Relaxed crystal structures

Fe3O4 (C2/m), relaxed in r2SCAN+U:
{"group": "C2/m", "cell": {"a": 10.157, "b": 3.017, "c": 5.156, "beta": 105.95}, "sites": [["Fe", "2a", 0, 0, 0], ["Fe", "4i", 0.7774, 0, 0.2694], ["O", "4i", 0.1507, 0, 0.3403], ["O", "4i", 0.6334, 0, 0.8782]]}
